Relaxed structures from a DFT study of the reaction H* + H* → H2(g) (recombinative desorption) at neighbouring atoms of two dimers in one row (Si-H and Si-H) on H-covered Si(001)-2×1, strained by +1.5% in its plane

They can include metastable forms and reference structures, such as a clean host or a free molecule. Learned potentials proposed many of the starting structures, and made any amorphous part.

A slab (H48Si112), relaxed in r2SCAN+rVV10 with the first 64 atoms held:
160
Lattice="15.6054 0 0 0 15.6054 0 0 0 25" pbc="T T F"
H 1.951 0.807 6
H 5.852 0.807 6
H 9.753 0.807 6
H 13.655 0.807 6
H 1.951 3.094 6
H 5.852 3.094 6
H 9.753 3.094 6
H 13.655 3.094 6
H 1.951 4.708 6
H 5.852 4.708 6
H 9.753 4.708 6
H 13.655 4.708 6
H 1.951 6.996 6
H 5.852 6.996 6
H 9.753 6.996 6
H 13.655 6.996 6
H 1.951 8.61 6
H 5.852 8.61 6
H 9.753 8.61 6
H 13.655 8.61 6
H 1.951 10.897 6
H 5.852 10.897 6
H 9.753 10.897 6
H 13.655 10.897 6
H 1.951 12.511 6
H 5.852 12.511 6
H 9.753 12.511 6
H 13.655 12.511 6
H 1.951 14.798 6
H 5.852 14.798 6
H 9.753 14.798 6
H 13.655 14.798 6
Si 1.951 1.951 6.955
Si 5.852 1.951 6.955
Si 9.753 1.951 6.955
Si 13.655 1.951 6.955
Si 1.951 5.852 6.955
Si 5.852 5.852 6.955
Si 9.753 5.852 6.955
Si 13.655 5.852 6.955
Si 1.951 9.753 6.955
Si 5.852 9.753 6.955
Si 9.753 9.753 6.955
Si 13.655 9.753 6.955
Si 1.951 13.655 6.955
Si 5.852 13.655 6.955
Si 9.753 13.655 6.955
Si 13.655 13.655 6.955
Si 0 1.951 8.3
Si 3.901 1.951 8.3
Si 7.803 1.951 8.3
Si 11.704 1.951 8.3
Si 0 5.852 8.3
Si 3.901 5.852 8.3
Si 7.803 5.852 8.3
Si 11.704 5.852 8.3
Si 0 9.753 8.3
Si 3.901 9.753 8.3
Si 7.803 9.753 8.3
Si 11.704 9.753 8.3
Si 0 13.655 8.3
Si 3.901 13.655 8.3
Si 7.803 13.655 8.3
Si 11.704 13.655 8.3
Si 3.934 0 9.642
Si 7.77 0 9.642
Si 11.737 0 9.642
Si 15.572 0 9.642
Si 3.934 3.901 9.642
Si 7.77 3.901 9.642
Si 11.737 3.901 9.642
Si 15.572 3.901 9.642
Si 3.934 7.803 9.642
Si 7.77 7.803 9.642
Si 11.737 7.803 9.642
Si 15.572 7.803 9.642
Si 3.934 11.704 9.642
Si 7.77 11.704 9.642
Si 11.737 11.704 9.642
Si 15.572 11.704 9.642
Si 1.951 0 10.896
Si 9.753 0 10.896
Si 1.951 3.901 10.896
Si 9.753 3.901 10.896
Si 1.951 7.803 10.896
Si 9.753 7.803 10.896
Si 1.95 11.704 10.896
Si 9.753 11.704 10.896
Si 5.852 0 11.074
Si 13.655 0 11.074
Si 5.852 3.901 11.074
Si 13.655 3.901 11.074
Si 5.852 7.803 11.074
Si 13.655 7.803 11.074
Si 5.852 11.704 11.074
Si 13.655 11.704 11.074
Si 1.951 1.951 12.193
Si 9.753 1.951 12.193
Si 1.951 5.852 12.193
Si 9.753 5.852 12.193
Si 1.95 9.753 12.193
Si 9.753 9.753 12.193
Si 1.95 13.655 12.193
Si 9.753 13.655 12.193
Si 5.852 1.951 12.464
Si 13.655 1.951 12.464
Si 5.852 5.852 12.464
Si 13.654 5.852 12.464
Si 5.852 9.753 12.464
Si 13.655 9.754 12.464
Si 5.852 13.655 12.464
Si 13.654 13.655 12.464
Si 0.119 1.951 13.681
Si 3.782 1.951 13.681
Si 7.922 1.951 13.682
Si 11.584 1.951 13.681
Si 0.119 5.852 13.681
Si 3.782 5.852 13.681
Si 7.922 5.852 13.681
Si 11.585 5.852 13.681
Si 0.119 9.753 13.681
Si 3.782 9.754 13.681
Si 7.922 9.753 13.681
Si 11.584 9.753 13.681
Si 0.119 13.655 13.682
Si 3.782 13.655 13.681
Si 7.922 13.655 13.681
Si 11.584 13.655 13.681
Si 0.743 0 14.879
Si 3.158 0 14.879
Si 8.545 0 14.879
Si 10.961 0 14.879
Si 0.743 3.901 14.879
Si 3.158 3.901 14.879
Si 8.546 3.902 14.879
Si 10.961 3.901 14.879
Si 0.743 7.803 14.878
Si 3.158 7.803 14.878
Si 8.546 7.803 14.878
Si 10.961 7.803 14.879
Si 0.743 11.704 14.878
Si 3.158 11.704 14.878
Si 8.546 11.704 14.878
Si 10.961 11.704 14.878
H 0.229 0 16.281
H 3.672 0.001 16.281
H 8.032 0 16.281
H 11.474 0 16.281
H 0.229 3.901 16.281
H 3.672 3.902 16.281
H 8.033 3.901 16.281
H 11.475 3.902 16.281
H 0.23 7.803 16.281
H 3.672 7.803 16.281
H 8.032 7.803 16.281
H 11.474 7.803 16.281
H 0.23 11.703 16.281
H 3.672 11.704 16.28
H 8.032 11.704 16.281
H 11.475 11.704 16.281

A slab (H46Si112), relaxed in r2SCAN+rVV10 with the first 64 atoms held:
158
Lattice="15.6054 0 0 0 15.6054 0 0 0 25" pbc="T T F"
H 1.951 0.807 6
H 5.852 0.807 6
H 9.753 0.807 6
H 13.655 0.807 6
H 1.951 3.094 6
H 5.852 3.094 6
H 9.753 3.094 6
H 13.655 3.094 6
H 1.951 4.708 6
H 5.852 4.708 6
H 9.753 4.708 6
H 13.655 4.708 6
H 1.951 6.996 6
H 5.852 6.996 6
H 9.753 6.996 6
H 13.655 6.996 6
H 1.951 8.61 6
H 5.852 8.61 6
H 9.753 8.61 6
H 13.655 8.61 6
H 1.951 10.897 6
H 5.852 10.897 6
H 9.753 10.897 6
H 13.655 10.897 6
H 1.951 12.511 6
H 5.852 12.511 6
H 9.753 12.511 6
H 13.655 12.511 6
H 1.951 14.798 6
H 5.852 14.798 6
H 9.753 14.798 6
H 13.655 14.798 6
Si 1.951 1.951 6.955
Si 5.852 1.951 6.955
Si 9.753 1.951 6.955
Si 13.655 1.951 6.955
Si 1.951 5.852 6.955
Si 5.852 5.852 6.955
Si 9.753 5.852 6.955
Si 13.655 5.852 6.955
Si 1.951 9.753 6.955
Si 5.852 9.753 6.955
Si 9.753 9.753 6.955
Si 13.655 9.753 6.955
Si 1.951 13.655 6.955
Si 5.852 13.655 6.955
Si 9.753 13.655 6.955
Si 13.655 13.655 6.955
Si 0 1.951 8.3
Si 3.901 1.951 8.3
Si 7.803 1.951 8.3
Si 11.704 1.951 8.3
Si 0 5.852 8.3
Si 3.901 5.852 8.3
Si 7.803 5.852 8.3
Si 11.704 5.852 8.3
Si 0 9.753 8.3
Si 3.901 9.753 8.3
Si 7.803 9.753 8.3
Si 11.704 9.753 8.3
Si 0 13.655 8.3
Si 3.901 13.655 8.3
Si 7.803 13.655 8.3
Si 11.704 13.655 8.3
Si 3.937 0 9.644
Si 7.77 0 9.642
Si 11.74 0.001 9.638
Si 15.572 0 9.642
Si 3.93 3.9 9.637
Si 7.768 3.901 9.638
Si 11.744 3.901 9.636
Si 15.574 3.901 9.639
Si 3.936 7.806 9.643
Si 7.774 7.805 9.645
Si 11.743 7.805 9.639
Si 15.574 7.804 9.641
Si 3.929 11.705 9.641
Si 7.765 11.7 9.649
Si 15.568 11.705 9.641
Si 11.721 11.695 9.659
Si 1.951 0 10.895
Si 1.951 3.901 10.896
Si 9.757 3.882 10.882
Si 1.952 7.806 10.896
Si 9.762 7.808 10.897
Si 1.946 11.709 10.895
Si 9.731 11.681 10.933
Si 9.757 15.594 10.888
Si 5.847 3.896 11.062
Si 13.659 3.898 11.069
Si 5.855 7.817 11.076
Si 13.658 7.809 11.073
Si 5.842 11.716 11.073
Si 13.652 11.709 11.075
Si 5.855 15.603 11.077
Si 13.655 15.603 11.073
Si 9.755 1.94 12.187
Si 1.951 1.951 12.192
Si 9.778 5.844 12.161
Si 1.952 5.854 12.191
Si 1.947 9.758 12.192
Si 1.95 13.657 12.196
Si 9.746 13.651 12.195
Si 9.765 9.712 12.268
Si 5.831 5.853 12.437
Si 13.655 1.95 12.461
Si 5.852 1.954 12.462
Si 13.668 5.852 12.452
Si 5.833 9.771 12.468
Si 13.663 9.762 12.466
Si 5.866 13.658 12.475
Si 13.644 13.657 12.47
Si 7.905 5.84 13.622
Si 11.585 1.947 13.677
Si 0.119 1.951 13.68
Si 3.783 1.951 13.68
Si 7.924 1.959 13.676
Si 11.602 5.85 13.662
Si 0.124 5.853 13.68
Si 3.779 5.854 13.682
Si 0.122 9.759 13.684
Si 3.77 9.764 13.686
Si 11.623 9.798 13.718
Si 7.937 13.628 13.692
Si 11.571 13.645 13.684
Si 0.114 13.657 13.679
Si 3.786 13.657 13.68
Si 7.849 9.912 13.768
Si 8.63 7.874 14.521
Si 11.001 7.817 14.842
Si 0.743 0.001 14.878
Si 3.159 0 14.878
Si 8.534 -0.001 14.87
Si 0.744 3.901 14.877
Si 3.159 3.901 14.877
Si 8.56 3.919 14.865
Si 10.971 3.908 14.867
Si 0.744 7.805 14.877
Si 3.159 7.807 14.878
Si 0.74 11.711 14.882
Si 3.155 11.714 14.885
Si 10.905 11.723 14.909
Si 10.951 15.603 14.874
Si 8.474 11.77 15.082
H 0.23 0.003 16.28
H 3.671 0.004 16.28
H 8.028 0.014 16.275
H 11.468 0.006 16.276
H 0.23 3.904 16.279
H 3.673 3.904 16.28
H 8.032 3.949 16.261
H 11.477 3.917 16.272
H 0.231 7.802 16.28
H 3.672 7.805 16.28
H 11.349 7.757 16.292
H 0.222 11.707 16.282
H 3.669 11.709 16.287
H 11.515 11.736 16.272

A slab (H46Si112), relaxed in r2SCAN+rVV10 with the first 64 atoms held:
158
Lattice="15.6054 0 0 0 15.6054 0 0 0 25" pbc="T T F"
H 1.951 0.807 6
H 5.852 0.807 6
H 9.753 0.807 6
H 13.655 0.807 6
H 1.951 3.094 6
H 5.852 3.094 6
H 9.753 3.094 6
H 13.655 3.094 6
H 1.951 4.708 6
H 5.852 4.708 6
H 9.753 4.708 6
H 13.655 4.708 6
H 1.951 6.996 6
H 5.852 6.996 6
H 9.753 6.996 6
H 13.655 6.996 6
H 1.951 8.61 6
H 5.852 8.61 6
H 9.753 8.61 6
H 13.655 8.61 6
H 1.951 10.897 6
H 5.852 10.897 6
H 9.753 10.897 6
H 13.655 10.897 6
H 1.951 12.511 6
H 5.852 12.511 6
H 9.753 12.511 6
H 13.655 12.511 6
H 1.951 14.798 6
H 5.852 14.798 6
H 9.753 14.798 6
H 13.655 14.798 6
Si 1.951 1.951 6.955
Si 5.852 1.951 6.955
Si 9.753 1.951 6.955
Si 13.655 1.951 6.955
Si 1.951 5.852 6.955
Si 5.852 5.852 6.955
Si 9.753 5.852 6.955
Si 13.655 5.852 6.955
Si 1.951 9.753 6.955
Si 5.852 9.753 6.955
Si 9.753 9.753 6.955
Si 13.655 9.753 6.955
Si 1.951 13.655 6.955
Si 5.852 13.655 6.955
Si 9.753 13.655 6.955
Si 13.655 13.655 6.955
Si 0 1.951 8.3
Si 3.901 1.951 8.3
Si 7.803 1.951 8.3
Si 11.704 1.951 8.3
Si 0 5.852 8.3
Si 3.901 5.852 8.3
Si 7.803 5.852 8.3
Si 11.704 5.852 8.3
Si 0 9.753 8.3
Si 3.901 9.753 8.3
Si 7.803 9.753 8.3
Si 11.704 9.753 8.3
Si 0 13.655 8.3
Si 3.901 13.655 8.3
Si 7.803 13.655 8.3
Si 11.704 13.655 8.3
Si 3.93 0.001 9.637
Si 7.768 0 9.638
Si 11.744 0 9.637
Si 15.575 0.001 9.639
Si 3.936 3.901 9.643
Si 7.77 3.901 9.642
Si 11.741 3.9 9.638
Si 15.573 3.901 9.642
Si 3.93 7.802 9.641
Si 7.766 7.807 9.649
Si 15.569 7.802 9.641
Si 3.936 11.701 9.642
Si 7.774 11.701 9.645
Si 11.743 11.701 9.64
Si 15.575 11.703 9.641
Si 11.723 7.812 9.658
Si 1.951 0 10.896
Si 9.757 0.018 10.881
Si 1.951 3.902 10.896
Si 9.757 3.909 10.887
Si 1.947 7.799 10.895
Si 9.733 7.822 10.931
Si 1.952 11.701 10.896
Si 9.761 11.697 10.898
Si 5.847 0.005 11.063
Si 13.66 0.003 11.069
Si 5.854 3.903 11.076
Si 13.656 3.903 11.072
Si 5.843 7.791 11.073
Si 13.653 7.798 11.075
Si 5.854 11.691 11.074
Si 13.659 11.698 11.073
Si 1.952 1.951 12.193
Si 9.756 1.959 12.187
Si 1.951 5.85 12.196
Si 9.749 5.853 12.192
Si 1.947 9.749 12.192
Si 1.952 13.653 12.191
Si 9.779 13.66 12.163
Si 9.767 9.789 12.266
Si 5.831 13.654 12.438
Si 5.853 1.948 12.462
Si 13.657 1.951 12.461
Si 5.863 5.848 12.472
Si 13.647 5.849 12.468
Si 5.831 9.738 12.466
Si 13.665 9.746 12.465
Si 13.67 13.655 12.452
Si 7.906 13.672 13.624
Si 7.924 1.944 13.676
Si 0.12 1.951 13.68
Si 3.783 1.951 13.68
Si 11.586 1.955 13.676
Si 0.116 5.849 13.68
Si 3.786 5.85 13.68
Si 7.935 5.872 13.684
Si 11.575 5.859 13.68
Si 0.123 9.748 13.685
Si 3.77 9.744 13.685
Si 11.625 9.713 13.717
Si 0.125 13.654 13.681
Si 3.779 13.654 13.683
Si 11.604 13.659 13.662
Si 7.85 9.613 13.76
Si 8.627 11.645 14.538
Si 11.002 11.694 14.843
Si 0.744 0 14.878
Si 3.159 0.001 14.878
Si 0.744 3.9 14.878
Si 3.159 3.901 14.878
Si 8.537 3.902 14.869
Si 10.953 3.904 14.874
Si 0.742 7.796 14.882
Si 3.156 7.794 14.885
Si 10.916 7.784 14.902
Si 0.745 11.702 14.878
Si 3.16 11.701 14.878
Si 8.561 15.592 14.865
Si 10.973 15.601 14.867
Si 8.487 7.741 15.045
H 0.23 3.897 16.281
H 3.672 3.898 16.281
H 8.029 3.89 16.274
H 11.47 3.897 16.275
H 0.224 7.799 16.283
H 3.671 7.8 16.286
H 11.511 7.769 16.271
H 0.232 11.705 16.28
H 3.674 11.703 16.28
H 11.36 11.749 16.29
H 0.231 15.602 16.28
H 3.674 15.604 16.28
H 8.034 15.561 16.262
H 11.479 15.592 16.272

A slab (H46Si112), relaxed in r2SCAN+rVV10 with the first 64 atoms held:
158
Lattice="15.6054 0 0 0 15.6054 0 0 0 25" pbc="T T F"
H 1.951 0.807 6
H 5.852 0.807 6
H 9.753 0.807 6
H 13.655 0.807 6
H 1.951 3.094 6
H 5.852 3.094 6
H 9.753 3.094 6
H 13.655 3.094 6
H 1.951 4.708 6
H 5.852 4.708 6
H 9.753 4.708 6
H 13.655 4.708 6
H 1.951 6.996 6
H 5.852 6.996 6
H 9.753 6.996 6
H 13.655 6.996 6
H 1.951 8.61 6
H 5.852 8.61 6
H 9.753 8.61 6
H 13.655 8.61 6
H 1.951 10.897 6
H 5.852 10.897 6
H 9.753 10.897 6
H 13.655 10.897 6
H 1.951 12.511 6
H 5.852 12.511 6
H 9.753 12.511 6
H 13.655 12.511 6
H 1.951 14.798 6
H 5.852 14.798 6
H 9.753 14.798 6
H 13.655 14.798 6
Si 1.951 1.951 6.955
Si 5.852 1.951 6.955
Si 9.753 1.951 6.955
Si 13.655 1.951 6.955
Si 1.951 5.852 6.955
Si 5.852 5.852 6.955
Si 9.753 5.852 6.955
Si 13.655 5.852 6.955
Si 1.951 9.753 6.955
Si 5.852 9.753 6.955
Si 9.753 9.753 6.955
Si 13.655 9.753 6.955
Si 1.951 13.655 6.955
Si 5.852 13.655 6.955
Si 9.753 13.655 6.955
Si 13.655 13.655 6.955
Si 0 1.951 8.3
Si 3.901 1.951 8.3
Si 7.803 1.951 8.3
Si 11.704 1.951 8.3
Si 0 5.852 8.3
Si 3.901 5.852 8.3
Si 7.803 5.852 8.3
Si 11.704 5.852 8.3
Si 0 9.753 8.3
Si 3.901 9.753 8.3
Si 7.803 9.753 8.3
Si 11.704 9.753 8.3
Si 0 13.655 8.3
Si 3.901 13.655 8.3
Si 7.803 13.655 8.3
Si 11.704 13.655 8.3
Si 3.934 0 9.641
Si 7.77 0 9.642
Si 11.739 0 9.64
Si 15.573 0 9.641
Si 3.934 3.901 9.641
Si 7.771 3.901 9.642
Si 11.74 3.901 9.64
Si 15.573 3.901 9.641
Si 3.933 7.803 9.642
Si 7.771 7.804 9.644
Si 11.733 7.804 9.645
Si 15.571 7.802 9.642
Si 3.934 11.704 9.642
Si 7.772 11.703 9.645
Si 11.734 11.703 9.644
Si 15.571 11.704 9.642
Si 1.951 0 10.896
Si 9.755 0.002 10.893
Si 1.951 3.901 10.896
Si 9.756 3.9 10.893
Si 1.949 7.802 10.896
Si 9.75 7.805 10.906
Si 1.95 11.704 10.896
Si 9.752 11.7 10.906
Si 5.851 0.002 11.071
Si 13.656 0.001 11.072
Si 5.851 3.9 11.071
Si 13.656 3.901 11.072
Si 5.851 7.802 11.073
Si 13.654 7.802 11.074
Si 5.851 11.704 11.073
Si 13.654 11.704 11.073
Si 1.951 1.951 12.193
Si 9.755 1.952 12.189
Si 1.95 5.852 12.193
Si 9.756 5.851 12.193
Si 1.948 9.753 12.192
Si 9.756 9.753 12.22
Si 1.95 13.655 12.193
Si 9.757 13.655 12.192
Si 5.852 1.951 12.463
Si 13.655 1.951 12.463
Si 13.655 5.85 12.462
Si 5.848 5.851 12.46
Si 5.84 9.753 12.462
Si 13.657 9.754 12.463
Si 5.846 13.656 12.459
Si 13.656 13.657 12.461
Si 0.119 1.951 13.681
Si 3.782 1.951 13.681
Si 7.924 1.951 13.677
Si 11.584 1.951 13.679
Si 7.915 5.844 13.673
Si 11.587 5.85 13.681
Si 0.118 5.851 13.68
Si 3.78 5.852 13.681
Si 7.892 9.748 13.699
Si 0.119 9.753 13.682
Si 3.775 9.753 13.682
Si 11.598 9.752 13.693
Si 0.119 13.655 13.681
Si 3.78 13.655 13.682
Si 7.915 13.664 13.672
Si 11.589 13.659 13.679
Si 8.561 7.794 14.828
Si 8.565 11.71 14.813
Si 0.743 0 14.878
Si 3.158 0.001 14.878
Si 8.546 0.003 14.876
Si 10.961 0.002 14.877
Si 0.743 3.901 14.878
Si 3.158 3.901 14.878
Si 8.546 3.899 14.876
Si 10.96 3.901 14.878
Si 0.741 7.802 14.878
Si 3.156 7.801 14.879
Si 10.964 7.799 14.878
Si 0.742 11.705 14.878
Si 3.157 11.705 14.88
Si 10.969 11.708 14.876
H 0.229 0 16.28
H 3.672 0.001 16.281
H 8.03 0 16.277
H 11.473 0.002 16.279
H 0.229 3.901 16.28
H 3.671 3.902 16.281
H 8.03 3.898 16.278
H 11.474 3.899 16.28
H 0.227 7.801 16.28
H 3.671 7.803 16.281
H 11.471 7.79 16.282
H 0.227 11.704 16.28
H 3.67 11.704 16.282
H 11.47 11.719 16.282
